Relaxed structures from a DFT study of these cases:
- a 2-atom Ni cluster on bare β-Mo2N(001)
- a single Ni adatom on bare β-Mo2N(001)
- a 3-atom Ni cluster on bare β-Mo2N(001)
- a 4-atom Ni cluster on bare β-Mo2N(001)
- a 5-atom Ni cluster on bare β-Mo2N(001)
- a 6-atom Ni cluster on bare β-Mo2N(001)

They can include metastable forms and reference structures, such as a clean host or a free molecule. Learned potentials proposed many of the starting structures, and made any amorphous part.

A slab (Mo64N32Ni4, net moment 0.5 μB), relaxed in PBEsol with the first 48 atoms held:
100
Lattice="12.0144 0 0 0 12.0144 0 0 0 24.9" pbc="T T F"
Mo 3.004 0 2
Mo 9.011 0 2
Mo 0 3.004 2
Mo 6.007 3.004 2
Mo 3.004 6.007 2
Mo 9.011 6.007 2
Mo 0 9.011 2
Mo 6.007 9.011 2
N 4.505 1.502 2.11
N 10.513 1.502 2.11
N 1.502 4.505 2.11
N 7.509 4.505 2.11
N 4.505 7.509 2.11
N 10.513 7.509 2.11
N 1.502 10.513 2.11
N 7.509 10.513 2.11
Mo 0 0 2.221
Mo 6.007 0 2.221
Mo 3.004 3.004 2.221
Mo 9.011 3.004 2.221
Mo 0 6.007 2.221
Mo 6.007 6.007 2.221
Mo 3.004 9.011 2.221
Mo 9.011 9.011 2.221
Mo 1.502 1.502 3.975
Mo 7.509 1.502 3.975
Mo 4.505 4.505 3.975
Mo 10.513 4.505 3.975
Mo 1.502 7.509 3.975
Mo 7.509 7.509 3.975
Mo 4.505 10.513 3.975
Mo 10.513 10.513 3.975
N 3.004 0 4.085
N 9.011 0 4.085
N 0 3.004 4.085
N 6.007 3.004 4.085
N 3.004 6.007 4.085
N 9.011 6.007 4.085
N 0 9.011 4.085
N 6.007 9.011 4.085
Mo 4.505 1.502 4.196
Mo 10.513 1.502 4.196
Mo 1.502 4.505 4.196
Mo 7.509 4.505 4.196
Mo 4.505 7.509 4.196
Mo 10.513 7.509 4.196
Mo 1.502 10.513 4.196
Mo 7.509 10.513 4.196
N 1.508 1.496 6.063
N 7.507 1.502 6.052
Mo 9.031 2.994 6.139
N 4.51 4.507 6.058
N 10.512 4.506 6.052
Mo 0.01 5.986 6.138
N 1.502 7.511 6.052
N 7.519 7.499 6.055
N 4.498 10.521 6.058
N 10.511 10.508 6.058
Mo 6 0.005 6.158
Mo 3.009 3.007 6.16
Mo 6.031 5.974 6.155
Mo 2.998 9.018 6.158
Mo 5.99 9.028 6.245
Mo 9.043 8.987 6.155
Mo 12.012 12.009 6.16
Mo 3.001 0.002 6.271
Mo 9.015 0.012 6.262
Mo 0.015 2.99 6.255
Mo 5.984 2.988 6.258
Mo 2.991 6.002 6.262
Mo 9.004 6.014 6.309
Mo 0.016 9.035 6.258
Mo 4.501 1.498 7.945
Mo 10.514 1.507 7.945
Mo 1.496 4.503 7.945
Mo 4.486 7.526 7.946
Mo 1.505 10.517 7.945
Mo 7.492 10.532 7.946
Mo 1.494 1.51 8.036
Mo 7.495 1.509 8.023
Mo 7.481 4.45 8.021
Mo 4.449 4.462 8.039
Mo 1.495 7.523 8.023
Mo 10.569 7.537 8.021
Mo 4.503 10.515 8.032
Mo 10.556 10.569 8.039
Mo 10.526 4.492 8.053
Mo 7.395 7.623 8.069
N 0.029 0.028 8.33
N 5.985 0.018 8.315
N 2.976 2.975 8.33
N 9.02 2.96 8.274
N 0.044 5.998 8.274
N 5.861 5.995 8.282
N 2.986 9.033 8.315
N 9.023 9.157 8.281
Ni 9.021 5.997 9.248
Ni 6.736 6.131 9.9
Ni 8.889 8.282 9.9
Ni 8.418 6.6 11.335

A slab (Mo64N32Ni4), relaxed in PBEsol with the first 48 atoms held:
100
Lattice="12.0144 0 0 0 12.0144 0 0 0 24.9" pbc="T T F"
Mo 3.004 0 2
Mo 9.011 0 2
Mo 0 3.004 2
Mo 6.007 3.004 2
Mo 3.004 6.007 2
Mo 9.011 6.007 2
Mo 0 9.011 2
Mo 6.007 9.011 2
N 4.505 1.502 2.11
N 10.513 1.502 2.11
N 1.502 4.505 2.11
N 7.509 4.505 2.11
N 4.505 7.509 2.11
N 10.513 7.509 2.11
N 1.502 10.513 2.11
N 7.509 10.513 2.11
Mo 0 0 2.221
Mo 6.007 0 2.221
Mo 3.004 3.004 2.221
Mo 9.011 3.004 2.221
Mo 0 6.007 2.221
Mo 6.007 6.007 2.221
Mo 3.004 9.011 2.221
Mo 9.011 9.011 2.221
Mo 1.502 1.502 3.975
Mo 7.509 1.502 3.975
Mo 4.505 4.505 3.975
Mo 10.513 4.505 3.975
Mo 1.502 7.509 3.975
Mo 7.509 7.509 3.975
Mo 4.505 10.513 3.975
Mo 10.513 10.513 3.975
N 3.004 0 4.085
N 9.011 0 4.085
N 0 3.004 4.085
N 6.007 3.004 4.085
N 3.004 6.007 4.085
N 9.011 6.007 4.085
N 0 9.011 4.085
N 6.007 9.011 4.085
Mo 4.505 1.502 4.196
Mo 10.513 1.502 4.196
Mo 1.502 4.505 4.196
Mo 7.509 4.505 4.196
Mo 4.505 7.509 4.196
Mo 10.513 7.509 4.196
Mo 1.502 10.513 4.196
Mo 7.509 10.513 4.196
Mo 11.977 0.038 6.133
N 1.496 1.506 6.064
N 7.499 1.507 6.055
Mo 9 3.015 6.145
N 4.513 4.495 6.055
N 10.508 4.516 6.055
Mo 6.025 5.99 6.145
N 1.509 7.508 6.067
N 7.521 7.502 6.055
N 4.507 10.506 6.067
N 10.508 10.519 6.063
Mo 3.062 0.056 6.245
Mo 2.999 2.992 6.163
Mo 0.007 6.02 6.164
Mo 3.031 8.984 6.153
Mo 9.023 9.017 6.163
Mo 11.958 8.953 6.245
Mo 5.995 12.008 6.163
Mo 8.982 0.009 6.255
Mo 6.018 3.011 6.26
Mo 12.006 3.033 6.255
Mo 3.016 5.979 6.255
Mo 9.004 5.997 6.261
Mo 6.037 9 6.256
Mo 1.48 10.534 7.809
Mo 10.476 1.539 7.935
Mo 7.513 4.502 7.94
Mo 4.556 7.459 7.936
Mo 7.508 10.512 7.95
Mo 4.488 1.48 8.02
Mo 7.51 1.509 8.026
Mo 1.505 4.508 7.95
Mo 4.516 4.502 8.026
Mo 10.507 4.505 8.026
Mo 7.514 7.5 8.026
Mo 10.536 7.527 8.021
Mo 1.519 1.541 8.065
Mo 1.494 7.47 8.069
Mo 4.546 10.522 8.069
Mo 10.474 10.496 8.065
N 6.054 0.011 8.309
N 11.89 0.125 8.299
N 3.015 3.049 8.309
N 8.982 3.034 8.323
N 6.049 5.967 8.325
N 12.005 5.962 8.311
N 3.153 8.862 8.312
N 8.967 9 8.31
Ni 0.067 9.075 9.342
Ni 2.94 11.949 9.34
Ni 2.371 9.645 9.818
Ni 0.635 11.381 9.85

A slab (Mo64N32Ni4, net moment 0.7 μB), relaxed in PBEsol with the first 48 atoms held:
100
Lattice="12.0144 0 0 0 12.0144 0 0 0 24.9" pbc="T T F"
Mo 3.004 0 2
Mo 9.011 0 2
Mo 0 3.004 2
Mo 6.007 3.004 2
Mo 3.004 6.007 2
Mo 9.011 6.007 2
Mo 0 9.011 2
Mo 6.007 9.011 2
N 4.505 1.502 2.11
N 10.513 1.502 2.11
N 1.502 4.505 2.11
N 7.509 4.505 2.11
N 4.505 7.509 2.11
N 10.513 7.509 2.11
N 1.502 10.513 2.11
N 7.509 10.513 2.11
Mo 0 0 2.221
Mo 6.007 0 2.221
Mo 3.004 3.004 2.221
Mo 9.011 3.004 2.221
Mo 0 6.007 2.221
Mo 6.007 6.007 2.221
Mo 3.004 9.011 2.221
Mo 9.011 9.011 2.221
Mo 1.502 1.502 3.975
Mo 7.509 1.502 3.975
Mo 4.505 4.505 3.975
Mo 10.513 4.505 3.975
Mo 1.502 7.509 3.975
Mo 7.509 7.509 3.975
Mo 4.505 10.513 3.975
Mo 10.513 10.513 3.975
N 3.004 0 4.085
N 9.011 0 4.085
N 0 3.004 4.085
N 6.007 3.004 4.085
N 3.004 6.007 4.085
N 9.011 6.007 4.085
N 0 9.011 4.085
N 6.007 9.011 4.085
Mo 4.505 1.502 4.196
Mo 10.513 1.502 4.196
Mo 1.502 4.505 4.196
Mo 7.509 4.505 4.196
Mo 4.505 7.509 4.196
Mo 10.513 7.509 4.196
Mo 1.502 10.513 4.196
Mo 7.509 10.513 4.196
N 1.502 1.497 6.064
N 7.511 1.506 6.066
Mo 8.987 3.018 6.143
N 4.496 4.511 6.059
N 10.509 4.505 6.064
Mo 5.994 6.019 6.15
N 1.508 7.499 6.059
N 7.511 7.515 6.058
Mo 3.016 8.996 6.15
N 4.512 10.513 6.058
N 10.517 10.514 6.066
Mo 0.016 11.989 6.142
Mo 6.016 0.007 6.167
Mo 0.047 3.05 6.239
Mo 2.999 2.996 6.169
Mo 12.007 6.002 6.17
Mo 9.018 9.018 6.166
Mo 3.015 0.005 6.268
Mo 5.984 3.017 6.259
Mo 2.999 6.002 6.273
Mo 9.017 6.017 6.268
Mo 0.014 8.987 6.259
Mo 5.991 8.994 6.256
Mo 8.969 11.972 6.272
Mo 10.55 1.535 7.785
Mo 4.504 1.511 7.949
Mo 7.464 4.553 7.942
Mo 4.509 7.512 7.94
Mo 10.523 7.507 7.949
Mo 1.549 10.468 7.942
Mo 1.509 1.525 8.047
Mo 1.502 4.505 7.951
Mo 4.51 4.505 8.031
Mo 10.535 4.512 8.048
Mo 1.501 7.513 8.031
Mo 7.502 7.503 8.029
Mo 4.5 10.505 8.029
Mo 7.52 10.523 8.022
Mo 7.44 1.494 8.068
Mo 10.505 10.443 8.068
N 3.013 3.021 8.329
N 8.892 3.143 8.307
N 0.019 6.015 8.33
N 5.972 6.036 8.33
N 3.033 8.975 8.329
N 9 8.951 8.309
N 0.139 11.897 8.307
N 5.949 12.003 8.309
Ni 9.004 12.007 9.325
Ni 11.332 0.554 9.82
Ni 9.569 2.32 9.818
Ni 9.679 0.669 11.366

A slab (Mo64N32Ni4, net moment 0.2 μB), relaxed in r2SCAN+rVV10 with the first 48 atoms held:
100
Lattice="12.0144 0 0 0 12.0144 0 0 0 24.9" pbc="T T F"
Mo 3.004 0 2
Mo 9.011 0 2
Mo 0 3.004 2
Mo 6.007 3.004 2
Mo 3.004 6.007 2
Mo 9.011 6.007 2
Mo 0 9.011 2
Mo 6.007 9.011 2
N 4.505 1.502 2.11
N 10.513 1.502 2.11
N 1.502 4.505 2.11
N 7.509 4.505 2.11
N 4.505 7.509 2.11
N 10.513 7.509 2.11
N 1.502 10.513 2.11
N 7.509 10.513 2.11
Mo 0 0 2.221
Mo 6.007 0 2.221
Mo 3.004 3.004 2.221
Mo 9.011 3.004 2.221
Mo 0 6.007 2.221
Mo 6.007 6.007 2.221
Mo 3.004 9.011 2.221
Mo 9.011 9.011 2.221
Mo 1.502 1.502 3.975
Mo 7.509 1.502 3.975
Mo 4.505 4.505 3.975
Mo 10.513 4.505 3.975
Mo 1.502 7.509 3.975
Mo 7.509 7.509 3.975
Mo 4.505 10.513 3.975
Mo 10.513 10.513 3.975
N 3.004 0 4.085
N 9.011 0 4.085
N 0 3.004 4.085
N 6.007 3.004 4.085
N 3.004 6.007 4.085
N 9.011 6.007 4.085
N 0 9.011 4.085
N 6.007 9.011 4.085
Mo 4.505 1.502 4.196
Mo 10.513 1.502 4.196
Mo 1.502 4.505 4.196
Mo 7.509 4.505 4.196
Mo 4.505 7.509 4.196
Mo 10.513 7.509 4.196
Mo 1.502 10.513 4.196
Mo 7.509 10.513 4.196
Mo 11.982 0.032 6.14
N 1.495 1.501 6.079
N 7.496 1.505 6.069
N 4.509 4.492 6.07
N 10.506 4.514 6.069
N 1.505 7.507 6.08
N 7.519 7.502 6.069
Mo 3.032 8.982 6.147
N 4.504 10.505 6.079
N 10.511 10.515 6.078
Mo 2.996 2.99 6.181
Mo 8.996 3.018 6.162
Mo 0.008 6.02 6.182
Mo 6.024 5.99 6.162
Mo 9.024 9.018 6.182
Mo 5.994 12.007 6.181
Mo 8.985 0.012 6.285
Mo 3.068 0.063 6.277
Mo 6.022 3.017 6.292
Mo 12 3.027 6.286
Mo 3.017 5.981 6.285
Mo 8.996 5.99 6.292
Mo 11.95 8.946 6.277
Mo 6.031 8.995 6.286
Mo 1.495 10.519 7.866
Mo 4.487 1.481 8.045
Mo 10.48 1.533 7.954
Mo 1.501 4.505 7.969
Mo 7.509 4.503 7.965
Mo 4.541 7.471 7.953
Mo 10.53 7.525 8.044
Mo 7.506 10.511 7.969
Mo 1.533 1.546 8.096
Mo 7.513 1.507 8.056
Mo 4.511 4.508 8.056
Mo 10.505 4.5 8.055
Mo 1.475 7.463 8.097
Mo 7.505 7.501 8.055
Mo 4.549 10.541 8.097
Mo 10.466 10.482 8.096
N 11.893 0.119 8.317
N 3.132 8.881 8.324
N 6.059 0.015 8.355
N 8.98 3.033 8.369
N 3.019 3.055 8.356
N 6.04 5.972 8.369
N 11.998 5.954 8.354
N 8.958 8.995 8.355
Ni 0.067 9.077 9.385
Ni 2.934 11.944 9.389
Ni 2.368 9.642 9.875
Ni 0.63 11.38 9.885

A slab (Mo64N32Ni4), relaxed in RPBE with the first 48 atoms held:
100
Lattice="12.0144 0 0 0 12.0144 0 0 0 24.9" pbc="T T F"
Mo 3.004 0 2
Mo 9.011 0 2
Mo 0 3.004 2
Mo 6.007 3.004 2
Mo 3.004 6.007 2
Mo 9.011 6.007 2
Mo 0 9.011 2
Mo 6.007 9.011 2
N 4.505 1.502 2.11
N 10.513 1.502 2.11
N 1.502 4.505 2.11
N 7.509 4.505 2.11
N 4.505 7.509 2.11
N 10.513 7.509 2.11
N 1.502 10.513 2.11
N 7.509 10.513 2.11
Mo 0 0 2.221
Mo 6.007 0 2.221
Mo 3.004 3.004 2.221
Mo 9.011 3.004 2.221
Mo 0 6.007 2.221
Mo 6.007 6.007 2.221
Mo 3.004 9.011 2.221
Mo 9.011 9.011 2.221
Mo 1.502 1.502 3.975
Mo 7.509 1.502 3.975
Mo 4.505 4.505 3.975
Mo 10.513 4.505 3.975
Mo 1.502 7.509 3.975
Mo 7.509 7.509 3.975
Mo 4.505 10.513 3.975
Mo 10.513 10.513 3.975
N 3.004 0 4.085
N 9.011 0 4.085
N 0 3.004 4.085
N 6.007 3.004 4.085
N 3.004 6.007 4.085
N 9.011 6.007 4.085
N 0 9.011 4.085
N 6.007 9.011 4.085
Mo 4.505 1.502 4.196
Mo 10.513 1.502 4.196
Mo 1.502 4.505 4.196
Mo 7.509 4.505 4.196
Mo 4.505 7.509 4.196
Mo 10.513 7.509 4.196
Mo 1.502 10.513 4.196
Mo 7.509 10.513 4.196
N 1.497 1.501 6.132
N 7.501 1.505 6.121
N 4.509 4.498 6.121
N 10.51 4.513 6.121
N 1.507 7.511 6.134
N 7.517 7.506 6.121
N 4.504 10.507 6.134
N 10.514 10.517 6.132
Mo 11.992 0.022 6.227
Mo 9 3.014 6.234
Mo 6.02 5.995 6.234
Mo 3.023 8.992 6.233
Mo 3.048 0.044 6.32
Mo 8.99 0.009 6.343
Mo 2.994 2.99 6.25
Mo 6.026 3.022 6.337
Mo 12.005 3.024 6.343
Mo 0.01 6.021 6.252
Mo 3.013 5.986 6.344
Mo 8.993 5.988 6.337
Mo 6.028 9.002 6.344
Mo 9.024 9.021 6.25
Mo 11.97 8.966 6.32
Mo 5.994 12.004 6.252
Mo 1.498 10.517 8.044
Mo 4.479 1.474 8.133
Mo 7.512 1.512 8.128
Mo 10.488 1.526 8.055
Mo 1.502 4.506 8.064
Mo 4.516 4.508 8.128
Mo 7.51 4.505 8.061
Mo 10.502 4.502 8.128
Mo 4.533 7.482 8.055
Mo 7.507 7.498 8.128
Mo 10.541 7.535 8.133
Mo 7.508 10.512 8.064
Mo 1.541 1.513 8.177
Mo 1.464 7.499 8.179
Mo 10.502 10.473 8.177
Mo 4.516 10.55 8.179
N 6.057 0.013 8.456
N 11.911 0.103 8.455
N 8.984 3.03 8.479
N 3.017 3.052 8.455
N 6.036 5.978 8.481
N 12.002 5.957 8.456
N 3.114 8.9 8.463
N 8.962 8.998 8.455
Ni 0.027 9.039 9.648
Ni 2.976 11.988 9.648
Ni 2.387 9.628 10.108
Ni 0.618 11.397 10.114

A slab (Mo64N32Ni4, net moment 5.3 μB), relaxed in r2SCAN+rVV10 with the first 48 atoms held:
100
Lattice="12.0144 0 0 0 12.0144 0 0 0 24.9" pbc="T T F"
Mo 3.004 0 2
Mo 9.011 0 2
Mo 0 3.004 2
Mo 6.007 3.004 2
Mo 3.004 6.007 2
Mo 9.011 6.007 2
Mo 0 9.011 2
Mo 6.007 9.011 2
N 4.505 1.502 2.11
N 10.513 1.502 2.11
N 1.502 4.505 2.11
N 7.509 4.505 2.11
N 4.505 7.509 2.11
N 10.513 7.509 2.11
N 1.502 10.513 2.11
N 7.509 10.513 2.11
Mo 0 0 2.221
Mo 6.007 0 2.221
Mo 3.004 3.004 2.221
Mo 9.011 3.004 2.221
Mo 0 6.007 2.221
Mo 6.007 6.007 2.221
Mo 3.004 9.011 2.221
Mo 9.011 9.011 2.221
Mo 1.502 1.502 3.975
Mo 7.509 1.502 3.975
Mo 4.505 4.505 3.975
Mo 10.513 4.505 3.975
Mo 1.502 7.509 3.975
Mo 7.509 7.509 3.975
Mo 4.505 10.513 3.975
Mo 10.513 10.513 3.975
N 3.004 0 4.085
N 9.011 0 4.085
N 0 3.004 4.085
N 6.007 3.004 4.085
N 3.004 6.007 4.085
N 9.011 6.007 4.085
N 0 9.011 4.085
N 6.007 9.011 4.085
Mo 4.505 1.502 4.196
Mo 10.513 1.502 4.196
Mo 1.502 4.505 4.196
Mo 7.509 4.505 4.196
Mo 4.505 7.509 4.196
Mo 10.513 7.509 4.196
Mo 1.502 10.513 4.196
Mo 7.509 10.513 4.196
N 1.502 1.499 6.076
N 7.513 1.505 6.084
N 4.495 4.513 6.073
N 10.51 4.505 6.077
N 1.509 7.499 6.073
N 7.512 7.517 6.072
N 4.514 10.515 6.072
N 10.516 10.517 6.084
Mo 6.016 0.01 6.182
Mo 2.999 2.996 6.186
Mo 8.985 3.014 6.152
Mo 5.993 6.021 6.165
Mo 12.007 6.003 6.186
Mo 3.017 8.997 6.165
Mo 9.021 9.02 6.182
Mo 0.011 11.988 6.151
Mo 3.01 0.005 6.297
Mo 5.982 3.018 6.287
Mo 0.049 3.052 6.266
Mo 3.002 6.005 6.306
Mo 9.015 6.013 6.297
Mo 0.014 8.985 6.287
Mo 5.982 8.986 6.286
Mo 8.967 11.97 6.32
Mo 10.56 1.548 7.837
Mo 4.502 1.511 7.969
Mo 1.502 4.505 7.968
Mo 7.469 4.548 7.96
Mo 4.51 7.514 7.961
Mo 10.522 7.506 7.968
Mo 1.544 10.473 7.96
Mo 1.507 1.526 8.074
Mo 7.414 1.491 8.102
Mo 4.511 4.494 8.06
Mo 10.537 4.51 8.074
Mo 1.49 7.515 8.06
Mo 7.502 7.491 8.058
Mo 10.501 10.417 8.102
Mo 4.488 10.506 8.058
Mo 7.525 10.529 8.05
N 8.895 3.128 8.339
N 8.99 8.94 8.348
N 0.124 11.899 8.339
N 5.937 11.993 8.348
N 3.007 3.018 8.373
N 0.015 6.01 8.373
N 5.97 6.028 8.372
N 3.025 8.973 8.371
Ni 9.017 0.006 9.34
Ni 11.335 0.568 9.876
Ni 9.58 2.325 9.874
Ni 9.646 0.638 11.406

A slab (Mo64N32Ni4, net moment 1.1 μB), relaxed in RPBE with the first 48 atoms held:
100
Lattice="12.0144 0 0 0 12.0144 0 0 0 24.9" pbc="T T F"
Mo 3.004 0 2
Mo 9.011 0 2
Mo 0 3.004 2
Mo 6.007 3.004 2
Mo 3.004 6.007 2
Mo 9.011 6.007 2
Mo 0 9.011 2
Mo 6.007 9.011 2
N 4.505 1.502 2.11
N 10.513 1.502 2.11
N 1.502 4.505 2.11
N 7.509 4.505 2.11
N 4.505 7.509 2.11
N 10.513 7.509 2.11
N 1.502 10.513 2.11
N 7.509 10.513 2.11
Mo 0 0 2.221
Mo 6.007 0 2.221
Mo 3.004 3.004 2.221
Mo 9.011 3.004 2.221
Mo 0 6.007 2.221
Mo 6.007 6.007 2.221
Mo 3.004 9.011 2.221
Mo 9.011 9.011 2.221
Mo 1.502 1.502 3.975
Mo 7.509 1.502 3.975
Mo 4.505 4.505 3.975
Mo 10.513 4.505 3.975
Mo 1.502 7.509 3.975
Mo 7.509 7.509 3.975
Mo 4.505 10.513 3.975
Mo 10.513 10.513 3.975
N 3.004 0 4.085
N 9.011 0 4.085
N 0 3.004 4.085
N 6.007 3.004 4.085
N 3.004 6.007 4.085
N 9.011 6.007 4.085
N 0 9.011 4.085
N 6.007 9.011 4.085
Mo 4.505 1.502 4.196
Mo 10.513 1.502 4.196
Mo 1.502 4.505 4.196
Mo 7.509 4.505 4.196
Mo 4.505 7.509 4.196
Mo 10.513 7.509 4.196
Mo 1.502 10.513 4.196
Mo 7.509 10.513 4.196
N 1.498 1.497 6.134
N 7.511 1.506 6.131
N 4.496 4.509 6.129
N 10.508 4.501 6.134
N 1.506 7.5 6.129
N 7.513 7.515 6.128
N 4.512 10.516 6.128
N 10.516 10.514 6.131
Mo 8.993 3.01 6.23
Mo 6 6.019 6.243
Mo 3.015 9.003 6.243
Mo 0.006 11.997 6.23
Mo 6.018 0.012 6.259
Mo 0.035 3.038 6.333
Mo 2.994 2.997 6.26
Mo 5.986 3.013 6.348
Mo 12.008 5.997 6.26
Mo 0.009 8.989 6.348
Mo 5.99 8.994 6.338
Mo 9.023 9.022 6.259
Mo 8.975 11.979 6.33
Mo 3.012 0.003 6.359
Mo 2.996 6 6.358
Mo 9.013 6.016 6.359
Mo 10.52 1.508 7.967
Mo 4.511 1.508 8.067
Mo 1.496 4.5 8.071
Mo 4.511 4.503 8.137
Mo 7.47 4.539 8.06
Mo 1.499 7.515 8.137
Mo 4.51 7.513 8.058
Mo 7.491 7.507 8.137
Mo 10.519 7.514 8.066
Mo 1.536 10.474 8.06
Mo 4.503 10.495 8.137
Mo 7.544 10.548 8.146
Mo 1.521 1.529 8.161
Mo 7.493 1.468 8.177
Mo 10.54 4.525 8.161
Mo 10.479 10.496 8.176
N 3.016 3.023 8.487
N 8.914 3.122 8.465
N 0.019 6.02 8.487
N 5.976 6.031 8.488
N 3.027 8.979 8.488
N 9 8.954 8.458
N 0.118 11.917 8.465
N 5.95 12.004 8.459
Ni 9.028 0.017 9.665
Ni 11.443 0.655 10.059
Ni 9.666 2.433 10.059
Ni 9.82 0.809 11.715

A slab (Mo64N32Ni5), relaxed in PBEsol with the first 48 atoms held:
101
Lattice="12.0144 0 0 0 12.0144 0 0 0 24.9" pbc="T T F"
Mo 3.004 0 2
Mo 9.011 0 2
Mo 0 3.004 2
Mo 6.007 3.004 2
Mo 3.004 6.007 2
Mo 9.011 6.007 2
Mo 0 9.011 2
Mo 6.007 9.011 2
N 4.505 1.502 2.11
N 10.513 1.502 2.11
N 1.502 4.505 2.11
N 7.509 4.505 2.11
N 4.505 7.509 2.11
N 10.513 7.509 2.11
N 1.502 10.513 2.11
N 7.509 10.513 2.11
Mo 0 0 2.221
Mo 6.007 0 2.221
Mo 3.004 3.004 2.221
Mo 9.011 3.004 2.221
Mo 0 6.007 2.221
Mo 6.007 6.007 2.221
Mo 3.004 9.011 2.221
Mo 9.011 9.011 2.221
Mo 1.502 1.502 3.975
Mo 7.509 1.502 3.975
Mo 4.505 4.505 3.975
Mo 10.513 4.505 3.975
Mo 1.502 7.509 3.975
Mo 7.509 7.509 3.975
Mo 4.505 10.513 3.975
Mo 10.513 10.513 3.975
N 3.004 0 4.085
N 9.011 0 4.085
N 0 3.004 4.085
N 6.007 3.004 4.085
N 3.004 6.007 4.085
N 9.011 6.007 4.085
N 0 9.011 4.085
N 6.007 9.011 4.085
Mo 4.505 1.502 4.196
Mo 10.513 1.502 4.196
Mo 1.502 4.505 4.196
Mo 7.509 4.505 4.196
Mo 4.505 7.509 4.196
Mo 10.513 7.509 4.196
Mo 1.502 10.513 4.196
Mo 7.509 10.513 4.196
N 1.508 1.498 6.047
N 10.521 4.514 6.049
N 1.503 7.509 6.049
N 4.495 10.51 6.049
N 7.509 1.503 6.082
Mo 3.007 3.015 6.15
Mo 9.021 3 6.119
N 4.501 4.511 6.052
Mo 5.973 6.036 6.118
N 7.511 7.51 6.05
Mo 2.995 9.009 6.137
Mo 9.013 9.01 6.149
N 10.52 10.51 6.058
Mo 0.019 11.985 6.147
Mo 5.986 11.997 6.124
Mo 0.04 3.029 6.237
Mo 5.972 2.97 6.244
Mo 0 6.008 6.157
Mo 9.065 6.053 6.235
Mo 0.034 9.025 6.247
Mo 5.983 8.995 6.243
Mo 2.971 11.986 6.247
Mo 3.003 6.021 6.254
Mo 9.017 12.006 6.265
Mo 1.517 4.509 7.947
Mo 4.501 7.521 7.941
Mo 1.51 10.51 7.948
Mo 1.476 1.51 8.018
Mo 4.464 1.521 7.999
Mo 10.602 1.531 7.996
Mo 4.546 4.464 8.047
Mo 10.602 4.6 8.048
Mo 1.521 7.53 8.02
Mo 7.536 7.473 8.043
Mo 10.527 7.528 7.998
Mo 4.472 10.463 8.017
Mo 7.516 10.463 7.999
Mo 10.51 10.528 8.05
Mo 7.29 1.284 8.088
N 9.215 3.072 8.147
Mo 7.51 4.581 8.068
N 5.937 6.071 8.232
N 2.965 3.012 8.287
N 0.093 6.058 8.31
N 2.987 9.003 8.325
N 9.019 9.01 8.267
N 5.881 11.896 8.29
N 0.064 11.973 8.299
Ni 9.029 0.164 9.275
Ni 6.114 2.985 9.371
Ni 9.045 6.013 9.416
Ni 8.526 2.546 9.739
Ni 7.538 4.57 10.403

A slab (Mo64N32Ni5), relaxed in PBEsol with the first 48 atoms held:
101
Lattice="12.0144 0 0 0 12.0144 0 0 0 24.9" pbc="T T F"
Mo 3.004 0 2
Mo 9.011 0 2
Mo 0 3.004 2
Mo 6.007 3.004 2
Mo 3.004 6.007 2
Mo 9.011 6.007 2
Mo 0 9.011 2
Mo 6.007 9.011 2
N 4.505 1.502 2.11
N 10.513 1.502 2.11
N 1.502 4.505 2.11
N 7.509 4.505 2.11
N 4.505 7.509 2.11
N 10.513 7.509 2.11
N 1.502 10.513 2.11
N 7.509 10.513 2.11
Mo 0 0 2.221
Mo 6.007 0 2.221
Mo 3.004 3.004 2.221
Mo 9.011 3.004 2.221
Mo 0 6.007 2.221
Mo 6.007 6.007 2.221
Mo 3.004 9.011 2.221
Mo 9.011 9.011 2.221
Mo 1.502 1.502 3.975
Mo 7.509 1.502 3.975
Mo 4.505 4.505 3.975
Mo 10.513 4.505 3.975
Mo 1.502 7.509 3.975
Mo 7.509 7.509 3.975
Mo 4.505 10.513 3.975
Mo 10.513 10.513 3.975
N 3.004 0 4.085
N 9.011 0 4.085
N 0 3.004 4.085
N 6.007 3.004 4.085
N 3.004 6.007 4.085
N 9.011 6.007 4.085
N 0 9.011 4.085
N 6.007 9.011 4.085
Mo 4.505 1.502 4.196
Mo 10.513 1.502 4.196
Mo 1.502 4.505 4.196
Mo 7.509 4.505 4.196
Mo 4.505 7.509 4.196
Mo 10.513 7.509 4.196
Mo 1.502 10.513 4.196
Mo 7.509 10.513 4.196
Mo 9.011 3.003 5.945
N 1.509 1.492 6.066
N 7.505 1.498 6.064
N 4.498 4.516 6.066
N 10.517 4.51 6.064
Mo 5.962 6.052 6.148
N 1.503 7.51 6.05
N 7.499 7.516 6.066
Mo 3.004 9.011 6.134
N 4.504 10.511 6.05
N 10.523 10.505 6.066
Mo 0.045 11.969 6.148
Mo 6.008 0.001 6.162
Mo 0.048 3.042 6.226
Mo 3.004 3.003 6.156
Mo 5.959 2.965 6.226
Mo -0.001 6.006 6.162
Mo 9.05 6.056 6.225
Mo 9.011 9.011 6.156
Mo 8.973 11.966 6.226
Mo 3.016 6.029 6.258
Mo 0.022 9.023 6.258
Mo 5.986 8.999 6.258
Mo 2.992 11.993 6.259
N 9.011 3.004 7.924
Mo 10.54 1.474 8.004
Mo 4.546 1.563 8.008
Mo 1.461 4.445 8.008
Mo 7.482 4.533 8.003
Mo 1.514 7.521 8.017
Mo 4.492 7.522 7.951
Mo 10.452 7.468 8.008
Mo 1.515 10.499 7.951
Mo 4.494 10.501 8.017
Mo 7.57 10.554 8.008
Mo 7.408 1.401 8.088
Mo 1.423 1.551 8.054
Mo 4.584 4.457 8.054
Mo 10.614 4.607 8.088
Mo 7.557 7.431 8.054
Mo 10.464 10.591 8.054
N 3.004 3.004 8.277
N 0.069 6.077 8.314
N 5.939 6.076 8.289
N 3.004 9.011 8.322
N 9.011 9.011 8.277
N 0.068 11.946 8.289
N 5.938 11.945 8.313
Ni 9.064 0.347 9.517
Ni 11.667 2.95 9.518
Ni 6.355 3.057 9.517
Ni 8.957 5.66 9.517
Ni 9.011 3.002 9.73
